Relaxed point defects in Pb3O4 (P42/mbc)

Each is one defect in a periodic cell, named by the atoms that it adds and removes. Nearby atoms may have rearranged, and its site needn't be the most stable one. Unless it was free, the lattice is the bulk crystal's, which may come from another functional.

One interstitial H atom (HO32Pb24, charge +1), loosely relaxed in HSE06:
57
Lattice="0 8.9015 -6.6309 8.9015 0 -6.6309 -8.9015 0 -6.6309" pbc="T T T"
O -3.309 8.054 -16.578
Pb 1.46 7.573 -16.515
Pb -0.047 4.408 -14.966
O -1.399 6.051 -14.924
O 3.001 7.323 -14.909
Pb -4.524 8.884 -14.938
Pb 1.271 1.434 -13.275
O -0.905 3.392 -13.268
O 1.101 5.52 -13.257
Pb -5.825 5.925 -13.255
Pb 3.598 5.959 -13.261
Pb -1.495 7.563 -13.258
O -3.702 7.664 -13.259
O 5.275 7.706 -13.264
H 0.914 6.46 -13.239
O -2.961 1.511 -11.605
O 1.433 2.888 -11.593
Pb -0.057 4.392 -11.56
O 7.313 5.913 -11.619
O -1.408 6.035 -11.604
O 2.98 7.34 -11.634
O -6.049 7.409 -11.61
Pb -4.531 8.899 -11.592
Pb -1.497 1.235 -9.954
Pb 2.929 3.171 -9.963
O 7.674 3.579 -9.962
O -7.768 5.262 -9.957
O 1.135 5.255 -9.951
Pb -2.967 5.762 -9.998
Pb 1.458 7.563 -10.008
O -3.305 8.064 -9.966
O 3.233 0.842 -9.925
Pb -5.972 3.171 -9.947
O -1.227 3.571 -9.921
Pb 5.933 5.751 -9.888
Pb 4.432 0.011 -8.298
O 5.951 1.5 -8.285
O -7.442 2.923 -8.29
O 1.513 2.966 -8.269
Pb -0.044 4.43 -8.282
O -1.565 5.937 -8.286
O 2.871 7.382 -8.297
O -2.919 1.385 -8.247
O -5.341 1.157 -6.639
O 3.608 1.184 -6.634
Pb 1.269 1.483 -6.641
Pb -3.15 2.895 -6.648
Pb 5.651 2.951 -6.637
O -0.849 3.226 -6.636
O 0.759 5.634 -6.628
Pb -1.27 7.387 -6.623
Pb 4.426 0.015 -4.969
O -2.952 1.431 -5.002
O 1.49 2.94 -4.984
Pb -0.051 4.423 -4.983
O 3.239 0.844 -3.328
Pb -1.504 1.243 -3.321

One interstitial H atom (HO32Pb24, atomic moments summing to 0.9 μB), loosely relaxed in HSE06:
57
Lattice="0 8.9015 -6.6309 8.9015 0 -6.6309 -8.9015 0 -6.6309" pbc="T T T"
Pb 1.433 7.539 -16.606
O -3.317 8.038 -16.603
O -1.448 6.018 -14.98
Pb -4.5 8.894 -14.961
Pb 0.004 4.457 -14.927
O 2.9 7.344 -14.935
O -3.635 7.633 -13.432
Pb 1.337 1.472 -13.297
O -0.888 3.284 -13.3
O 0.835 5.598 -13.251
Pb 3.133 5.909 -13.267
Pb -1.346 7.419 -13.268
O 5.26 7.738 -13.287
O -2.933 1.478 -11.648
O 1.458 2.903 -11.607
Pb -0.045 4.433 -11.618
O -1.594 5.921 -11.635
O 7.252 5.857 -11.63
O -6.019 7.236 -11.616
O 2.925 7.36 -11.611
Pb -4.493 8.782 -11.621
Pb 4.429 8.885 -11.62
Pb -6.007 3.147 -10.051
Pb -1.493 1.279 -9.973
Pb 2.953 3.101 -9.968
O -1.191 3.574 -9.963
O -7.776 5.228 -10.011
O 1.104 5.311 -9.966
Pb 1.416 7.611 -10.004
O 3.157 0.821 -9.87
O 7.701 3.561 -9.889
Pb 5.88 5.736 -9.882
Pb -3.015 5.774 -9.925
O -3.207 8.078 -9.845
O -3.005 1.551 -8.377
Pb 4.392 -0.001 -8.292
O 5.812 1.622 -8.329
O -7.364 2.962 -8.296
O 1.533 2.983 -8.275
Pb -0.035 4.437 -8.309
O -1.541 5.953 -8.289
O 2.796 7.458 -8.275
Pb -3.319 2.996 -6.768
O -5.244 1.272 -6.693
Pb 1.292 1.416 -6.723
O -0.944 3.257 -6.705
Pb 3.065 5.885 -6.717
O 3.556 1.163 -6.613
Pb 5.706 3.009 -6.6
O 0.763 5.57 -6.61
Pb -1.332 7.371 -6.597
H -1.54 1.698 -5.673
O -2.359 1.545 -5.174
O 1.336 2.791 -4.968
Pb -0.113 4.369 -4.992
O 3.245 0.833 -3.353
Pb -1.41 1.276 -3.06

One interstitial H atom (HO32Pb24, charge -1), loosely relaxed in HSE06:
57
Lattice="0 8.9015 -6.6309 8.9015 0 -6.6309 -8.9015 0 -6.6309" pbc="T T T"
O -3.334 7.978 -16.592
Pb 1.458 7.6 -16.484
Pb -0.065 4.441 -14.953
Pb -4.496 8.869 -14.975
O -1.567 5.95 -14.945
O 3.022 7.175 -14.947
Pb 4.402 8.852 -14.893
O -0.951 3.298 -13.295
O 0.854 5.534 -13.295
Pb -1.432 7.433 -13.283
O -3.685 7.703 -13.342
Pb 3.145 5.814 -13.227
Pb -5.844 5.982 -13.215
O 5.29 7.726 -13.249
O -2.923 1.47 -11.636
O 1.444 2.858 -11.619
Pb -0.053 4.416 -11.644
O 7.27 5.861 -11.631
O -1.571 5.953 -11.62
O 2.91 7.341 -11.642
O -6.131 7.454 -11.612
Pb 4.446 8.853 -11.606
Pb -1.436 1.273 -10.018
Pb 2.961 2.991 -9.962
Pb -6.049 3.104 -10.018
O -1.131 3.544 -9.958
O -7.8 5.201 -10.003
O 1.1 5.331 -10.021
Pb 1.439 7.616 -10.019
O 7.646 3.563 -9.946
Pb 5.852 5.663 -9.933
Pb -3.031 5.858 -9.927
O -3.153 8.087 -9.758
O 2.827 0.795 -9.441
O -2.903 1.465 -8.387
O 5.76 1.645 -8.356
O -7.53 2.866 -8.384
Pb 0.003 4.5 -8.331
O -1.537 5.96 -8.293
O 2.824 7.398 -8.3
O 1.638 3.157 -8.211
O -5.319 1.372 -6.951
Pb 1.377 1.452 -6.827
Pb -3.223 2.945 -6.823
Pb -7.568 1.43 -6.71
O -0.885 3.298 -6.749
O 3.605 1.157 -6.564
Pb 5.639 2.992 -6.587
O 0.746 5.648 -6.604
Pb -1.289 7.365 -6.59
H -1.353 1.763 -5.692
O -2.19 1.497 -5.263
Pb -4.54 0.123 -4.972
O 1.365 2.798 -5.009
Pb -0.084 4.375 -5.003
O 3.244 0.795 -3.381
Pb -1.44 1.252 -3.061
